Relaxed structures: Fm-3m LiCl(100) on Pnma SrSnO3(010)

5 cells of LiCl(100) on 2 of SrSnO3(010), with [031] along [101]; the film is strained by +0.6% and +0.6% in the plane and −0.2% along its normal. The learned potential PET-MAD placed the film on the substrate, for up to three pairs of terminations. DFT then relaxed up to 6 Å on each side of the interface, with the rest of the substrate held and the rest of the film rigid, and the same atoms of each slab alone.

The interface (40 Cl, 40 Li, 60 O, 20 Sn and 20 Sr atoms), relaxed in r2SCAN+rVV10:
180
Lattice="5.7181 5.7189 0 -5.7181 5.7189 0 0 0 53.76" pbc="T T F"
O 1.209 1.628 7.355
O -4.074 4.476 7.37
O 1.644 4.476 7.37
O 1.209 7.347 7.355
Sn 2.815 2.835 7.614
Sn -5.668 5.699 7.621
Sn 0.05 5.699 7.621
Sn 2.815 8.554 7.614
O -1.298 4.159 7.813
O -1.553 7.017 7.813
O 4.165 7.017 7.813
O -1.298 9.878 7.813
Sr -0.034 2.725 9.541
Sr -2.822 5.584 9.538
Sr 2.896 5.584 9.538
Sr -0.034 8.444 9.541
O 2.497 2.914 9.61
O -5.354 5.781 9.614
O 0.364 5.781 9.614
O 2.497 8.633 9.61
O -1.236 4.096 11.329
O -1.626 6.953 11.332
O 4.093 6.953 11.332
O -1.236 9.814 11.329
Sn -2.857 2.86 11.625
Sn -0.001 5.718 11.625
Sn 5.717 5.718 11.625
Sn -2.857 8.579 11.625
O 1.242 1.615 11.9
O -4.101 4.475 11.9
O 1.617 4.475 11.9
O 1.242 7.334 11.9
O -2.479 2.789 13.638
Sr 0.029 3.007 13.638
O -0.38 5.648 13.638
O 5.338 5.648 13.638
Sr -2.888 5.867 13.638
Sr 2.83 5.867 13.638
O -2.479 8.508 13.638
Sr 0.029 8.726 13.638
O 1.242 1.615 15.377
O -4.101 4.475 15.377
O 1.617 4.475 15.377
O 1.242 7.334 15.377
Sn 0 0 15.659
Sn -2.859 2.859 15.659
Sn 2.859 2.86 15.659
Sn 0 5.719 15.659
O -1.242 4.103 15.941
O -1.617 6.963 15.941
O 4.101 6.963 15.941
O -1.242 9.822 15.941
Sr -0.029 2.712 17.679
O 2.479 2.93 17.679
Sr -2.83 5.571 17.679
Sr 2.888 5.571 17.679
O -5.338 5.79 17.679
O 0.38 5.79 17.679
Sr -0.029 8.431 17.679
O 2.479 8.649 17.679
O -1.242 4.103 19.417
O -1.617 6.963 19.417
O 4.101 6.963 19.417
O -1.242 9.822 19.417
Sn 0 0 19.699
Sn -2.859 2.859 19.699
Sn 2.859 2.86 19.699
Sn 0 5.719 19.699
O 1.242 1.615 19.981
O -4.101 4.475 19.981
O 1.617 4.475 19.981
O 1.242 7.334 19.981
O -2.541 2.749 21.709
Sr 0.001 3.023 21.677
O 5.358 5.602 21.72
O -0.373 5.716 21.707
Sr -2.898 5.878 21.726
Sr 2.857 5.857 21.69
O -2.45 8.521 21.721
Sr 0.045 8.72 21.719
O 1.235 1.639 23.378
O 1.626 4.504 23.418
O -4.076 4.493 23.516
O 1.184 7.369 23.593
Sn 2.869 2.875 23.746
Sn -0.026 5.714 23.73
Sn 2.851 8.561 23.744
O -1.255 4.088 23.81
Sn -5.71 5.718 23.76
O 4.062 6.91 23.918
O -1.643 6.956 24.048
O -1.191 9.793 24.069
Sr 0.039 2.777 25.42
Sr 2.774 5.597 25.631
O 2.46 3.016 25.73
Sr -2.893 5.539 25.673
O 0.218 5.588 25.745
Sr 0.025 8.365 25.729
O -5.345 5.959 25.752
O 2.701 8.611 25.775
Li 0.214 0.234 27.582
Li -2.672 2.731 27.599
Li 2.551 2.951 27.554
Li -0.02 5.402 27.578
Cl 4.191 4.582 28.105
Cl -1.69 6.992 28.063
Cl -0.088 2.905 28.258
Cl 1.627 6.775 28.385
Cl -3.868 4.475 28.459
Li 0.059 8.596 28.989
Cl 2.299 4.111 31.13
Cl -1.105 5.309 31.143
Li -0.013 3.015 31.215
Li -3.358 4.252 31.158
Li 1.251 6.359 31.204
Cl -4.611 6.459 31.168
Cl 3.441 7.616 31.183
Cl -0.035 8.719 31.218
Li 4.5 5.366 31.274
Li -2.357 7.504 31.3
Cl 0 3.01 33.711
Cl -3.431 4.154 33.711
Li 2.287 4.154 33.711
Li -1.144 5.298 33.711
Cl 4.574 5.298 33.711
Li -4.575 6.441 33.711
Cl 1.143 6.441 33.711
Cl -2.287 7.585 33.711
Li 3.431 7.585 33.711
Li 0 8.729 33.711
Li 0 3.01 36.247
Li -3.431 4.154 36.247
Cl 2.287 4.154 36.247
Cl -1.144 5.298 36.247
Li 4.574 5.298 36.247
Cl -4.575 6.441 36.247
Li 1.143 6.441 36.247
Li -2.287 7.585 36.247
Cl 3.431 7.585 36.247
Cl 0 8.729 36.247
Cl 0 3.01 38.783
Cl -3.431 4.154 38.783
Li 2.287 4.154 38.783
Li -1.144 5.298 38.783
Cl 4.574 5.298 38.783
Li -4.575 6.441 38.783
Cl 1.143 6.441 38.783
Cl -2.287 7.585 38.783
Li 3.431 7.585 38.783
Li 0 8.729 38.783
Li 0 3.01 41.319
Li -3.431 4.154 41.319
Cl 2.287 4.154 41.319
Cl -1.144 5.298 41.319
Li 4.574 5.298 41.319
Cl -4.575 6.441 41.319
Li 1.143 6.441 41.319
Li -2.287 7.585 41.319
Cl 3.431 7.585 41.319
Cl 0 8.729 41.319
Cl -0.001 3.009 43.827
Cl -3.432 4.153 43.827
Cl 4.574 5.297 43.827
Cl 1.143 6.441 43.827
Cl -2.288 7.584 43.827
Li 2.297 4.162 43.893
Li -1.134 5.306 43.893
Li -4.565 6.45 43.893
Li 3.441 7.594 43.893
Li 0.01 8.737 43.893
Li 0.003 3.016 46.25
Li -3.428 4.16 46.25
Li 4.577 5.304 46.25
Li 1.147 6.448 46.25
Li -2.284 7.591 46.25
Cl 2.289 4.154 46.424
Cl -1.141 5.298 46.424
Cl -4.572 6.442 46.424
Cl 3.433 7.586 46.424
Cl 0.002 8.729 46.424

The strained slab of Fm-3m LiCl(100) alone (40 Cl and 40 Li atoms), relaxed in r2SCAN+rVV10:
80
Lattice="5.7181 5.7189 0 -5.7181 5.7189 0 0 0 32" pbc="T T F"
Cl 0 3.015 7.091
Cl -3.433 4.157 7.092
Cl 4.573 5.303 7.091
Cl 1.138 6.443 7.093
Cl -2.289 7.586 7.097
Li 2.288 4.17 7.274
Li -1.142 5.312 7.276
Li -4.582 6.445 7.27
Li 3.426 7.612 7.28
Li -0.001 8.731 7.276
Li 0.002 3.014 9.609
Li -3.43 4.157 9.615
Li 4.576 5.302 9.61
Li 1.145 6.446 9.618
Li -2.29 7.59 9.613
Cl 2.289 4.154 9.688
Cl -1.145 5.297 9.688
Cl -4.574 6.438 9.69
Cl 3.432 7.584 9.69
Cl -0.001 8.73 9.686
Cl 0 3.01 12.196
Cl -3.431 4.154 12.196
Li 2.287 4.154 12.196
Li -1.144 5.298 12.196
Cl 4.574 5.298 12.196
Li -4.575 6.442 12.196
Cl 1.144 6.442 12.196
Cl -2.287 7.585 12.196
Li 3.431 7.585 12.196
Li 0 8.729 12.196
Li 0 3.01 14.732
Li -3.431 4.154 14.732
Cl 2.287 4.154 14.732
Cl -1.144 5.298 14.732
Li 4.574 5.298 14.732
Cl -4.575 6.442 14.732
Li 1.144 6.442 14.732
Li -2.287 7.585 14.732
Cl 3.431 7.585 14.732
Cl 0 8.729 14.732
Cl 0 3.01 17.268
Cl -3.431 4.154 17.268
Li 2.287 4.154 17.268
Li -1.144 5.298 17.268
Cl 4.574 5.298 17.268
Li -4.575 6.442 17.268
Cl 1.144 6.442 17.268
Cl -2.287 7.585 17.268
Li 3.431 7.585 17.268
Li 0 8.729 17.268
Li 0 3.01 19.805
Li -3.431 4.154 19.805
Cl 2.287 4.154 19.805
Cl -1.144 5.298 19.805
Li 4.574 5.298 19.805
Cl -4.575 6.442 19.805
Li 1.144 6.442 19.805
Li -2.287 7.585 19.805
Cl 3.431 7.585 19.805
Cl 0 8.729 19.805
Cl -0.001 3.009 22.312
Cl -3.432 4.153 22.312
Cl 4.573 5.297 22.312
Cl 1.143 6.441 22.312
Cl -2.288 7.585 22.312
Li 2.297 4.162 22.379
Li -1.134 5.306 22.379
Li -4.565 6.45 22.379
Li 3.441 7.594 22.379
Li 0.01 8.738 22.379
Li 0.003 3.016 24.735
Li -3.428 4.16 24.735
Li 4.577 5.304 24.735
Li 1.147 6.448 24.735
Li -2.284 7.592 24.735
Cl 2.289 4.154 24.909
Cl -1.142 5.298 24.909
Cl -4.572 6.442 24.909
Cl 3.433 7.586 24.909
Cl 0.002 8.73 24.909
